Relaxed structures from a DFT study of these cases:
- bis(2,4-dimethylpentadienyl)ruthenium adsorbed on a full inhibitor layer of acetic acid (bound by AcOH + OH* → C2H3O2* + H2O; 3.4 per nm²) on amorphous SiO2 with 4.1 OH per nm²
- the reaction O-H* + Ru(dmpd)2 → O-Ru(dmpd)* + Hdmpd (Ru(dmpd)2 = bis(2,4-dimethylpentadienyl)ruthenium) at a full inhibitor layer of acetic acid (bound by AcOH + OH* → C2H3O2* + H2O; 3.4 per nm²) on amorphous SiO2 with 4.1 OH per nm²
- the reaction [C2H3O2]* + Ru(dmpd)2 → dmpd* + [C2H3O2]Ru(dmpd) (Ru(dmpd)2 = bis(2,4-dimethylpentadienyl)ruthenium) at a full inhibitor layer of acetic acid (bound by AcOH + OH* → C2H3O2* + H2O; 3.4 per nm²) on amorphous SiO2 with 4.1 OH per nm²
- bis(2,4-dimethylpentadienyl)ruthenium adsorbed on a full inhibitor layer of acetic acid (bound by AcOH + OH* → C2H3O2* + H2O; 3.4 per nm²), less one molecule per cell, on amorphous SiO2 with 4.1 OH per nm²
- the reaction O-H* + Ru(dmpd)2 → O-Ru(dmpd)* + Hdmpd (Ru(dmpd)2 = bis(2,4-dimethylpentadienyl)ruthenium) at a full inhibitor layer of acetic acid (bound by AcOH + OH* → C2H3O2* + H2O; 3.4 per nm²), less one molecule per cell, on amorphous SiO2 with 4.1 OH per nm²
- the reaction [C2H3O2]* + Ru(dmpd)2 → dmpd* + [C2H3O2]Ru(dmpd) (Ru(dmpd)2 = bis(2,4-dimethylpentadienyl)ruthenium) at a full inhibitor layer of acetic acid (bound by AcOH + OH* → C2H3O2* + H2O; 3.4 per nm²), less one molecule per cell, on amorphous SiO2 with 4.1 OH per nm²

They can include metastable forms and reference structures, such as a clean host or a free molecule. Learned potentials proposed many of the starting structures, and made any amorphous part.

A slab (C8H20O64Si29), relaxed in r2SCAN+rVV10 with the first 34 atoms held:
121
Lattice="12.0481 0 0 -0.1842 12.0409 0 0 0 27.5" pbc="T T F"
H 6.495 8.504 6
H 1.397 2.37 6.221
H 5.891 4.253 6.189
H 11.44 11.547 6.235
O 0.269 11.591 6.618
O 0.771 2.226 6.933
O 8.161 3.645 7.092
H 10.633 4.226 7.212
Si 6.606 3.958 7.436
Si 6.571 8.685 7.449
Si 0.771 0.764 7.654
O 7.192 10.182 7.743
H 2.94 4.14 7.884
Si 9.444 3.98 8.027
O 5.941 2.668 8.148
O 7.549 7.546 8.092
O 5.076 8.57 8.086
O 2.237 0.405 8.21
O 6.488 5.182 8.481
O 9.145 0.083 8.704
O 11.695 0.874 8.784
O 9.067 5.368 8.81
O 3.884 10.753 8.875
O 9.703 2.679 8.951
Si 7.654 6.183 8.968
Si 7.948 10.878 9
Si 3.326 0.06 9.347
Si 10.2 1.178 9.301
Si 4.285 9.267 9.312
O 8.806 9.659 9.647
O 2.968 8.441 9.835
O 6.863 11.426 10.101
O 5.329 9.28 10.562
O 2.308 11.819 10.685
Si 2.998 4.297 9.327
O 2.997 5.891 9.472
O 4.471 1.164 9.662
Si 5.35 2.523 9.655
O 4.368 3.749 9.987
O 1.789 3.571 10.126
O 7.315 6.459 10.523
Si 2.843 7.024 10.583
O 6.538 2.663 10.758
O 10.338 1.101 10.905
Si 9.203 9.485 11.217
O 1.41 6.785 11.304
O 10.688 10.012 11.494
O 11.741 3.281 11.566
O 4.134 7.038 11.584
Si 1.312 3.311 11.657
O 9.008 7.974 11.742
Si 7.107 11.489 11.711
O 9.046 3.182 11.757
Si 10.459 2.37 11.922
Si 4.971 8.405 11.92
Si 7.597 2.475 11.959
Si 7.67 7.085 11.963
Si 2.006 0.29 12.134
O 7.893 0.893 12.054
O 8.198 10.387 12.094
O 1.968 1.921 12.209
O 0.325 11.812 12.354
O 6.408 7.961 12.522
O 1.763 4.569 12.601
Si 1.228 6.101 12.779
Si 11.417 10.609 12.807
O 5.883 11.259 12.751
O 3.997 9.254 12.888
O 7.975 5.937 13.048
O 2.754 11.617 13.254
O 10.734 1.821 13.406
O 7.044 2.871 13.44
O 11.762 6.064 13.388
O 0.219 9.353 13.365
O 1.968 7.227 13.703
O 10.376 11.259 13.884
Si 3.355 10.285 13.965
H 5.603 4.819 14.092
H 5.145 6.494 14.334
Si 1.152 8.479 14.362
Si 5.892 11.379 14.39
Si 10.249 0.712 14.473
Si 8.554 5.709 14.536
O 9.192 4.228 14.587
O 8.68 1.047 14.734
Si 7.332 1.928 14.74
O 6.108 0.886 14.801
C 5.212 5.523 14.829
Si 11.305 6.493 14.898
O 9.724 6.795 14.878
O 2.268 9.514 14.894
O 7.155 10.486 14.956
O 4.532 10.748 14.956
H 4.225 5.216 15.165
O 0.107 7.787 15.405
H 9.472 3.885 15.456
O 1.609 4.945 15.462
O 7.436 5.964 15.695
H 9.447 9.58 15.719
O 11.038 0.828 15.877
O 11.509 5.266 16.002
C 6.138 5.634 15.996
O 7.203 2.808 16.125
C 0.661 4.651 16.15
C 7.651 10.593 16.226
H 10.65 1.46 16.495
H 8.225 8.567 16.458
C 8.685 9.557 16.499
H 1.014 2.669 16.779
O 9.258 2.927 17.01
O 7.269 11.44 16.992
O 5.83 5.504 17.146
C 8.051 2.862 17.169
C 0.674 3.608 17.217
H 9.129 9.722 17.476
H 11.746 3.483 17.676
H 1.409 3.898 17.969
C 7.355 2.864 18.477
H 6.63 3.68 18.483
H 6.801 1.927 18.571
H 8.069 2.97 19.288

A slab (C22H42O64RuSi29), relaxed in r2SCAN+rVV10 with the first 34 atoms held:
158
Lattice="12.0481 0 0 -0.1842 12.0409 0 0 0 30" pbc="T T F"
H 6.495 8.504 6
H 1.397 2.37 6.221
H 5.891 4.253 6.189
H 11.44 11.547 6.236
O 0.269 11.591 6.618
O 0.771 2.226 6.933
O 8.161 3.645 7.092
H 10.633 4.226 7.212
Si 6.606 3.958 7.436
Si 6.571 8.685 7.449
Si 0.771 0.764 7.654
O 7.192 10.182 7.744
H 2.94 4.14 7.884
Si 9.444 3.98 8.027
O 5.941 2.668 8.148
O 7.549 7.546 8.092
O 5.076 8.57 8.086
O 2.237 0.405 8.21
O 6.488 5.182 8.481
O 9.145 0.083 8.704
O 11.695 0.874 8.784
O 9.067 5.368 8.81
O 3.884 10.753 8.875
O 9.703 2.679 8.951
Si 7.654 6.183 8.968
Si 7.948 10.878 9.001
Si 3.326 0.06 9.346
Si 10.2 1.178 9.301
Si 4.285 9.267 9.312
O 8.806 9.659 9.647
O 2.968 8.441 9.835
O 6.863 11.426 10.101
O 5.329 9.28 10.562
O 2.308 11.819 10.685
Si 3.003 4.296 9.33
O 3.008 5.893 9.463
O 4.471 1.163 9.661
Si 5.357 2.518 9.66
O 4.371 3.744 9.989
O 1.79 3.605 10.155
O 7.3 6.465 10.516
Si 2.85 7.022 10.573
O 6.534 2.645 10.779
O 10.326 1.088 10.904
Si 9.185 9.48 11.224
O 1.411 6.794 11.29
O 10.659 10.025 11.509
O 11.732 3.249 11.569
O 4.132 7.03 11.583
Si 1.295 3.31 11.674
O 8.998 7.963 11.745
Si 7.097 11.487 11.709
O 9.047 3.167 11.762
Si 10.451 2.335 11.949
Si 4.97 8.398 11.913
Si 7.605 2.457 11.978
Si 7.659 7.076 11.96
Si 1.986 0.301 12.123
O 7.903 0.875 12.073
O 8.156 10.357 12.097
O 1.988 1.933 12.215
O 0.29 11.863 12.312
O 6.397 7.95 12.529
O 1.702 4.574 12.646
Si 1.169 6.112 12.745
O 5.843 11.285 12.719
Si 11.408 10.648 12.801
O 3.975 9.247 12.862
O 7.942 5.904 13.027
O 11.689 6.116 13.315
O 0.311 9.412 13.264
O 2.708 11.61 13.258
O 10.716 1.799 13.426
O 7.075 2.84 13.47
O 1.906 7.174 13.747
Si 3.341 10.278 13.937
O 10.398 11.252 13.92
H 5.557 4.719 14.162
Si 1.13 8.506 14.318
H 5.1 6.399 14.379
Si 5.881 11.369 14.357
Si 8.529 5.696 14.514
Si 10.335 0.722 14.588
O 9.227 4.25 14.614
O 6.15 0.853 14.827
O 8.727 1.025 14.824
Si 7.384 1.897 14.772
Si 11.243 6.563 14.821
O 9.659 6.835 14.824
C 5.186 5.44 14.894
O 2.285 9.48 14.885
O 7.137 10.42 14.851
O 4.516 10.747 14.925
H 4.214 5.133 15.27
O -0.009 7.907 15.314
H 9.409 3.921 15.523
H 2.071 1.777 15.672
O 7.415 5.958 15.678
H 9.272 9.391 15.66
O 11.133 0.924 15.91
O 11.699 5.406 15.888
C 6.149 5.568 16.028
O 7.19 2.804 16.127
C 7.446 10.353 16.173
H 8.07 8.358 16.41
C 8.516 9.356 16.444
H 11.211 10.449 16.556
H 0.992 10.539 16.559
C 1.691 1.932 16.677
H 1.083 2.816 16.797
H 3.126 11.617 16.789
H 4.277 1.031 16.866
O 6.869 11.031 16.989
O 9.102 3.379 17.141
C 0.065 10.71 17.1
C 7.957 2.986 17.22
O 5.896 5.403 17.188
C 0.041 5.681 17.177
C 3.544 0.439 17.414
H 8.954 9.523 17.425
O 1.145 5.397 17.542
H 9.445 0.253 17.576
H 10.762 7.28 17.644
Ru 0.038 0.64 17.695
C 2.317 1.263 17.713
H 11.43 2.716 17.995
H 10.109 5.673 17.963
C 11.012 6.284 18.024
H 4.014 0.068 18.325
C 10.15 0.279 18.418
H 6.941 1.632 18.472
C 7.233 2.686 18.483
H 6.324 3.288 18.51
C 0.091 10.614 18.52
H 2.251 10.355 18.6
H 0.579 3.65 18.881
C 1.713 1.09 19.004
H 9.858 1.154 19.017
C 11.902 2.844 18.997
H 11.351 6.369 19.053
H 1.289 8.998 19.166
C 1.356 10.093 19.16
H 7.731 10.762 19.191
C 9.844 11.077 19.233
H 7.862 2.898 19.343
C 10.918 10.288 19.287
C 0.484 1.586 19.524
H 2.215 0.364 19.634
H 11.077 3.156 19.638
H 10.938 9.383 19.894
C 8.548 10.787 19.918
H 1.473 10.406 20.2
H 8.57 9.84 20.46
H 8.306 11.586 20.628
C 0.085 1.169 20.909
H 11.048 1.084 20.994
H 0.519 0.207 21.179
H 0.417 1.915 21.639

A slab (C15H30O64RuSi29), relaxed in r2SCAN+rVV10 with the first 34 atoms held:
139
Lattice="12.0481 0 0 -0.1842 12.0409 0 0 0 30" pbc="T T F"
H 6.495 8.504 6
H 1.397 2.37 6.221
H 5.891 4.253 6.189
H 11.44 11.547 6.235
O 0.269 11.591 6.618
O 0.771 2.226 6.933
O 8.161 3.645 7.092
H 10.633 4.226 7.212
Si 6.606 3.958 7.436
Si 6.571 8.685 7.449
Si 0.771 0.764 7.654
O 7.192 10.182 7.744
H 2.94 4.14 7.884
Si 9.444 3.98 8.027
O 5.941 2.668 8.148
O 7.549 7.546 8.092
O 5.076 8.57 8.086
O 2.237 0.405 8.21
O 6.488 5.182 8.481
O 9.145 0.083 8.704
O 11.695 0.874 8.784
O 9.067 5.368 8.81
O 3.884 10.753 8.875
O 9.703 2.679 8.951
Si 7.654 6.183 8.968
Si 7.948 10.878 9.001
Si 3.326 0.06 9.346
Si 10.2 1.178 9.301
Si 4.285 9.267 9.312
O 8.806 9.659 9.647
O 2.968 8.441 9.835
O 6.863 11.426 10.101
O 5.329 9.28 10.562
O 2.308 11.819 10.685
Si 3.006 4.295 9.326
O 3.009 5.892 9.451
O 4.468 1.164 9.658
Si 5.351 2.518 9.654
O 4.373 3.748 9.987
O 1.797 3.594 10.146
O 7.313 6.458 10.521
Si 2.853 7.019 10.563
O 6.535 2.64 10.755
O 10.319 1.094 10.905
Si 9.194 9.494 11.229
O 1.402 6.793 11.259
O 11.725 3.264 11.525
O 4.136 7.021 11.571
O 10.65 10.059 11.57
O 9.024 3.183 11.74
Si 1.289 3.302 11.66
O 9.012 7.972 11.736
Si 7.09 11.482 11.713
Si 10.436 2.368 11.918
Si 4.975 8.39 11.911
Si 7.587 2.461 11.965
Si 7.676 7.081 11.957
Si 1.995 0.285 12.135
O 7.878 0.878 12.084
O 8.158 10.361 12.099
O 1.973 1.923 12.211
O 0.309 11.838 12.368
O 6.405 7.942 12.523
O 1.686 4.577 12.627
Si 1.155 6.116 12.713
O 5.849 11.231 12.726
O 3.98 9.214 12.877
Si 11.367 10.686 12.885
O 7.984 5.925 13.038
O 2.745 11.576 13.236
O 11.68 6.123 13.3
O 10.696 1.884 13.409
O 7.024 2.872 13.432
O 0.177 9.41 13.428
O 1.892 7.183 13.708
Si 3.351 10.249 13.953
O 10.374 11.371 13.977
H 5.622 4.815 14.099
H 4.946 6.417 14.363
Si 1.111 8.478 14.359
Si 5.885 11.35 14.365
Si 10.294 0.863 14.605
Si 8.481 5.744 14.559
O 6.101 0.854 14.755
O 8.681 1.139 14.841
Si 7.293 1.94 14.751
O 9.053 4.259 14.775
C 5.161 5.462 14.849
Si 11.258 6.497 14.831
O 9.684 6.807 14.887
O 2.282 9.448 14.885
O 7.173 10.477 14.914
O 4.532 10.706 14.941
H 2.864 2.223 15.089
H 1.968 3.791 15.183
H 4.237 5.017 15.208
O 0.065 7.768 15.398
H 2.623 0.437 15.502
C 2.255 2.878 15.704
H 9.084 3.942 15.713
O 11.675 5.177 15.734
O 7.336 6.149 15.654
H 9.515 9.828 15.782
O 11.061 1.159 15.939
C 6.09 5.695 15.995
O 6.948 2.849 16.072
H 1.109 11.367 16.057
C 1.844 0.248 16.228
C 7.569 10.558 16.218
H 8.395 8.618 16.383
C 8.719 9.654 16.506
Ru 0.708 1.929 16.709
C 11.353 4.794 16.979
O 7.018 11.284 17.006
C 2.494 3.042 17.112
H 2.035 5.139 17.111
O 5.818 5.565 17.156
C 7.579 3.025 17.25
O 8.696 3.492 17.297
O 11.623 3.67 17.349
H 9.688 6.025 17.473
H 9.071 9.82 17.52
C 2.022 0.593 17.6
C 2.562 4.41 17.732
H 3.601 4.746 17.79
C 10.686 5.798 17.857
H 11.259 6.728 17.864
C 2.441 1.917 17.974
H 6.574 1.546 18.35
C 6.756 2.622 18.417
H 5.79 3.123 18.354
H 0.611 11.049 18.351
H 2.134 4.431 18.736
C 1.416 11.699 18.698
H 10.589 5.396 18.861
H 2.432 2.136 19.04
H 2.257 11.058 18.979
H 7.263 2.87 19.345
H 1.263 0.191 19.588

A slab (C8H20O64Si29), relaxed in r2SCAN+rVV10 with the first 34 atoms held:
121
Lattice="12.0481 0 0 -0.1842 12.0409 0 0 0 27.5" pbc="T T F"
H 6.495 8.504 6
H 1.397 2.37 6.221
H 5.891 4.253 6.189
H 11.44 11.547 6.235
O 0.269 11.591 6.618
O 0.771 2.226 6.933
O 8.161 3.645 7.092
H 10.633 4.226 7.212
Si 6.606 3.958 7.436
Si 6.571 8.685 7.449
Si 0.771 0.764 7.654
O 7.192 10.182 7.743
H 2.94 4.14 7.884
Si 9.444 3.98 8.027
O 5.941 2.668 8.148
O 7.549 7.546 8.092
O 5.076 8.57 8.086
O 2.237 0.405 8.21
O 6.488 5.182 8.481
O 9.145 0.083 8.704
O 11.695 0.874 8.784
O 9.067 5.368 8.81
O 3.884 10.753 8.875
O 9.703 2.679 8.951
Si 7.654 6.183 8.968
Si 7.948 10.878 9
Si 3.326 0.06 9.347
Si 10.2 1.178 9.301
Si 4.285 9.267 9.312
O 8.806 9.659 9.647
O 2.968 8.441 9.835
O 6.863 11.426 10.101
O 5.329 9.28 10.562
O 2.308 11.819 10.685
Si 3.004 4.3 9.329
O 3.029 5.897 9.454
O 4.472 1.162 9.661
Si 5.355 2.518 9.657
O 4.364 3.738 9.991
O 1.784 3.626 10.161
O 7.332 6.455 10.529
Si 2.864 7.021 10.569
O 6.536 2.658 10.764
O 10.33 1.092 10.905
Si 9.202 9.487 11.215
O 1.42 6.785 11.27
O 10.686 10.031 11.462
O 11.726 3.258 11.579
O 4.142 7.032 11.582
Si 1.292 3.317 11.676
O 9.023 7.976 11.749
Si 7.099 11.479 11.713
O 9.037 3.165 11.781
Si 10.444 2.343 11.944
Si 4.978 8.404 11.919
O 7.893 0.879 12.046
Si 7.586 2.456 11.977
Si 7.69 7.08 11.971
Si 2.006 0.302 12.129
O 8.189 10.373 12.093
O 1.987 1.938 12.215
O 0.31 11.86 12.324
O 6.413 7.948 12.52
O 1.68 4.578 12.664
Si 1.16 6.127 12.728
O 5.868 11.249 12.742
Si 11.425 10.633 12.765
O 3.981 9.24 12.875
O 8.015 5.944 13.066
O 11.671 6.155 13.282
O 0.291 9.389 13.255
O 2.735 11.611 13.254
O 10.731 1.796 13.427
O 7.015 2.837 13.451
O 1.9 7.179 13.736
O 10.386 11.236 13.862
H 5.305 6.286 13.951
Si 3.348 10.276 13.956
H 5.59 4.567 14.126
Si 1.124 8.508 14.323
Si 5.892 11.349 14.388
Si 10.23 0.676 14.488
O 9.108 4.116 14.613
C 5.218 5.451 14.645
Si 8.529 5.616 14.561
O 8.656 1.006 14.706
O 6.106 0.847 14.816
Si 7.322 1.909 14.77
Si 11.33 6.508 14.847
H 4.176 5.315 14.924
O 2.261 9.497 14.882
O 7.158 10.429 14.901
O 4.524 10.723 14.947
O 9.745 6.609 15.029
O -0.004 7.892 15.322
H 9.715 3.933 15.371
O 0.092 5.383 15.744
O 7.369 5.924 15.666
H 9.433 9.606 15.749
H 1.82 3.373 15.84
O 10.986 0.755 15.904
C 6.029 5.728 15.868
O 7.138 2.814 16.125
C 7.538 10.453 16.22
C -0.061 4.185 16.317
H 8.263 8.476 16.409
O 10.904 3.663 16.467
C 8.645 9.496 16.495
H 10.539 1.324 16.551
C 1.232 3.581 16.737
O 5.592 5.821 16.979
O 6.997 11.175 17.014
C 7.752 2.612 17.334
H 1.058 2.66 17.283
H 1.804 4.293 17.334
O 8.806 2.044 17.434
H 9.034 9.658 17.496
H 6.806 4.262 18.276
H 5.975 2.734 18.469
C 6.963 3.196 18.453
H 7.477 3.026 19.394

A slab (C22H42O64RuSi29), relaxed in r2SCAN+rVV10 with the first 34 atoms held:
158
Lattice="12.0481 0 0 -0.1842 12.0409 0 0 0 30" pbc="T T F"
H 6.495 8.504 6
H 1.397 2.37 6.221
H 5.891 4.253 6.189
H 11.44 11.547 6.236
O 0.269 11.591 6.618
O 0.771 2.226 6.933
O 8.161 3.645 7.092
H 10.633 4.226 7.212
Si 6.606 3.958 7.436
Si 6.571 8.685 7.449
Si 0.771 0.764 7.654
O 7.192 10.182 7.744
H 2.94 4.14 7.884
Si 9.444 3.98 8.027
O 5.941 2.668 8.148
O 7.549 7.546 8.092
O 5.076 8.57 8.086
O 2.237 0.405 8.21
O 6.488 5.182 8.481
O 9.145 0.083 8.704
O 11.695 0.874 8.784
O 9.067 5.368 8.81
O 3.884 10.753 8.875
O 9.703 2.679 8.951
Si 7.654 6.183 8.968
Si 7.948 10.878 9.001
Si 3.326 0.06 9.346
Si 10.2 1.178 9.301
Si 4.285 9.267 9.312
O 8.806 9.659 9.647
O 2.968 8.441 9.835
O 6.863 11.426 10.101
O 5.329 9.28 10.562
O 2.308 11.819 10.685
Si 3 4.301 9.328
O 3.02 5.895 9.458
O 4.471 1.162 9.661
Si 5.35 2.52 9.655
O 4.363 3.742 9.989
O 1.785 3.611 10.153
O 7.33 6.45 10.525
Si 2.858 7.023 10.571
O 6.529 2.659 10.766
O 10.32 1.09 10.905
Si 9.208 9.491 11.214
O 1.406 6.799 11.259
O 10.69 10.032 11.474
O 11.722 3.261 11.559
O 4.138 7.03 11.582
Si 1.29 3.317 11.671
O 9.028 7.979 11.735
Si 7.097 11.478 11.713
O 9.031 3.171 11.761
Si 10.44 2.354 11.925
Si 4.984 8.394 11.924
Si 7.583 2.466 11.971
Si 7.703 7.078 11.96
Si 2.003 0.293 12.134
O 7.872 0.884 12.073
O 8.197 10.383 12.092
O 1.971 1.931 12.213
O 0.312 11.838 12.347
O 6.423 7.933 12.509
O 1.672 4.589 12.64
Si 1.135 6.138 12.716
O 5.867 11.234 12.741
Si 11.419 10.618 12.79
O 3.992 9.235 12.884
O 8.054 5.928 13.031
O 11.661 6.181 13.28
O 0.244 9.368 13.32
O 2.737 11.6 13.254
O 10.715 1.81 13.409
O 7.035 2.868 13.454
H 5.501 5.091 13.705
O 1.904 7.176 13.722
O 10.367 11.244 13.872
Si 3.342 10.26 13.961
H 4.181 6.073 14.407
Si 1.109 8.474 14.358
Si 5.876 11.352 14.381
Si 10.239 0.692 14.472
Si 8.574 5.619 14.53
O 9.221 4.143 14.594
C 5.089 5.516 14.623
Si 7.315 1.905 14.742
O 6.089 0.866 14.777
O 8.672 1.035 14.753
Si 11.331 6.428 14.897
O 2.254 9.483 14.884
O 7.155 10.479 14.929
O 9.727 6.667 15.002
O 4.511 10.739 14.954
H 11.922 4.108 15.1
H 4.871 4.673 15.284
C 6.102 6.404 15.267
O 0.027 7.823 15.379
H 9.411 3.759 15.476
H 1.14 5.241 15.464
O 7.293 5.757 15.537
H 2.163 3.795 15.632
O 5.953 7.554 15.56
C 0.106 4.982 15.718
H 9.414 9.558 15.735
O 11.053 0.783 15.862
O 7.169 2.736 16.162
C 7.59 10.536 16.222
H 2.959 5.924 16.31
H 3.319 2.62 16.381
H 8.169 8.529 16.417
H 10.791 1.492 16.461
C 2.394 3.179 16.487
C 8.635 9.514 16.496
H 4.039 8.408 16.788
O 9.242 2.927 16.986
O 7.149 11.34 17.006
H 1.132 0.46 17.244
C 8.047 2.772 17.175
C -0.019 4.625 17.189
H 1.649 6.673 17.204
C 1.405 2.562 17.29
C 2.553 6.063 17.32
H 4.618 4.188 17.537
H 10.104 5.53 17.47
H 9.052 9.659 17.488
C 0.237 3.328 17.668
C 3.709 8.286 17.822
H 2.677 0.962 17.928
C 1.615 1.204 17.885
H 2.755 8.817 17.913
C 11.08 5.491 17.967
H 11.456 6.518 18.022
C 3.529 6.842 18.157
Ru 2.018 4.304 18.347
C 7.42 2.623 18.511
H 11.699 2.939 18.497
C 4.145 3.875 18.46
H 4.442 8.767 18.473
H 6.926 1.65 18.55
H 6.646 3.383 18.636
H 4.249 2.822 18.709
H 1.191 1.13 18.886
H 10.936 5.14 18.987
C 4.138 6.245 19.186
H 8.168 2.705 19.293
C 3.941 4.813 19.478
H 4.788 6.806 19.855
O 1.179 5.374 20.015
O 1.463 3.219 20.255
C 1.061 4.324 20.721
C 4.04 4.421 20.925
H 3.861 3.359 21.08
H 5.052 4.659 21.271
H 3.356 4.995 21.553
H 11.415 4.152 21.981
C 0.426 4.401 22.075
H 0.505 5.408 22.48
H 0.88 3.675 22.747

A slab (C13H28O62Si29), relaxed in r2SCAN+rVV10 with the first 34 atoms held:
132
Lattice="12.0481 0 0 -0.1842 12.0409 0 0 0 30" pbc="T T F"
H 6.495 8.504 6
H 1.397 2.37 6.221
H 5.891 4.253 6.189
H 11.44 11.547 6.235
O 0.269 11.591 6.618
O 0.771 2.226 6.933
O 8.161 3.645 7.092
H 10.633 4.226 7.212
Si 6.606 3.958 7.436
Si 6.571 8.685 7.449
Si 0.771 0.764 7.654
O 7.192 10.182 7.744
H 2.94 4.14 7.884
Si 9.444 3.98 8.027
O 5.941 2.668 8.148
O 7.549 7.546 8.092
O 5.076 8.57 8.086
O 2.237 0.405 8.21
O 6.488 5.182 8.481
O 9.145 0.083 8.704
O 11.695 0.874 8.784
O 9.067 5.368 8.81
O 3.884 10.753 8.875
O 9.703 2.679 8.951
Si 7.654 6.183 8.968
Si 7.948 10.878 9.001
Si 3.326 0.06 9.346
Si 10.2 1.178 9.301
Si 4.285 9.267 9.312
O 8.806 9.659 9.647
O 2.968 8.441 9.835
O 6.863 11.426 10.101
O 5.329 9.28 10.562
O 2.308 11.819 10.685
Si 2.984 4.301 9.331
O 2.958 5.892 9.501
O 4.471 1.166 9.663
Si 5.346 2.528 9.656
O 4.358 3.752 9.983
O 1.77 3.576 10.126
O 7.324 6.462 10.524
Si 2.827 7.036 10.605
O 6.533 2.673 10.764
O 10.343 1.103 10.905
Si 9.215 9.489 11.212
O 1.398 6.832 11.355
O 10.704 10.023 11.449
O 11.753 3.273 11.616
O 4.129 7.043 11.593
Si 1.325 3.322 11.669
O 9.02 7.98 11.744
Si 7.112 11.485 11.71
O 9.055 3.176 11.755
Si 10.463 2.357 11.939
Si 4.974 8.407 11.921
Si 7.603 2.475 11.957
Si 7.684 7.088 11.965
Si 2.017 0.308 12.129
O 7.889 0.892 12.05
O 8.215 10.393 12.091
O 2.013 1.936 12.189
O 0.322 11.862 12.343
O 6.413 7.96 12.519
O 1.79 4.594 12.594
O 5.891 11.241 12.749
Si 1.22 6.109 12.813
Si 11.45 10.614 12.755
O 3.994 9.258 12.886
O 7.997 5.939 13.048
O 0.328 9.377 13.23
O 2.758 11.633 13.254
O 10.713 1.783 13.417
O 7.071 2.863 13.449
O 11.803 6.004 13.513
O 1.966 7.199 13.782
O 10.388 11.205 13.847
H 5.634 4.851 13.978
Si 3.356 10.295 13.96
H 5.229 6.533 14.278
Si 1.149 8.516 14.33
Si 5.899 11.361 14.387
Si 10.252 0.647 14.466
Si 8.598 5.682 14.526
O 9.284 4.221 14.561
O 8.685 0.997 14.74
Si 7.348 1.897 14.735
C 5.249 5.541 14.731
O 6.113 0.87 14.788
H 1.296 1.885 14.793
H 0.395 3.483 14.779
O 9.726 6.787 14.902
O 2.267 9.535 14.891
O 7.159 10.462 14.95
H 4.242 5.259 15.03
Si 11.328 6.512 15.02
O 4.534 10.745 14.955
C 1.206 2.892 15.179
O 0.021 7.946 15.338
H 9.432 3.803 15.436
O 7.458 5.849 15.689
H 9.469 9.619 15.746
O 11.052 0.676 15.863
C 6.141 5.571 15.93
H 3.247 1.513 15.951
O 7.226 2.78 16.116
C 2.098 3.343 16.073
H 11.479 4.361 16.243
C 7.627 10.562 16.232
H 4.203 2.965 16.291
H 10.896 1.427 16.445
H 8.267 8.554 16.441
C 3.25 2.463 16.485
C 11.737 5.398 16.46
C 8.692 9.558 16.508
C 2.092 4.64 16.744
O 9.288 2.985 16.959
C 1.095 5.52 16.973
O 7.199 11.382 17.002
C 8.09 2.865 17.145
O 5.78 5.415 17.063
H 3.038 4.878 17.228
H 11.045 5.742 17.243
H 1.025 7.628 17.462
H 9.109 9.724 17.497
H 3.223 2.262 17.559
C 1.345 6.679 17.894
H 2.398 6.752 18.165
C 7.42 2.833 18.466
H 6.671 3.627 18.49
H 6.895 1.88 18.563
H 0.765 6.548 18.814
H 8.146 2.956 19.264

A molecule (C9H14O2Ru), relaxed in r2SCAN+rVV10:
26
C9H14O2Ru
C -1.789 -3.759 0.401
C -0.79 -2.76 -0.085
O -1.204 -1.549 -0.307
O 0.415 -3.011 -0.259
H -1.448 -4.766 0.173
H -2.769 -3.569 -0.032
H -1.878 -3.659 1.485
Ru 0.495 -0.76 -0.963
C 0.226 1.057 -1.789
C 0.299 2.189 -0.808
C 0.142 3.594 -1.289
C 0.536 1.834 0.455
C 0.693 0.393 0.78
C -0.097 -0.077 1.974
C 1.89 -0.317 0.425
H -0.7 1.075 -2.388
H 1.05 1.139 -2.533
H -0.83 3.73 -1.772
H 0.897 3.829 -2.047
H 0.231 4.318 -0.479
H 0.592 2.558 1.266
H -1.165 0.093 1.838
H 0.22 0.488 2.858
H 0.068 -1.136 2.176
H 2.683 0.224 -0.101
H 2.234 -1.16 1.021
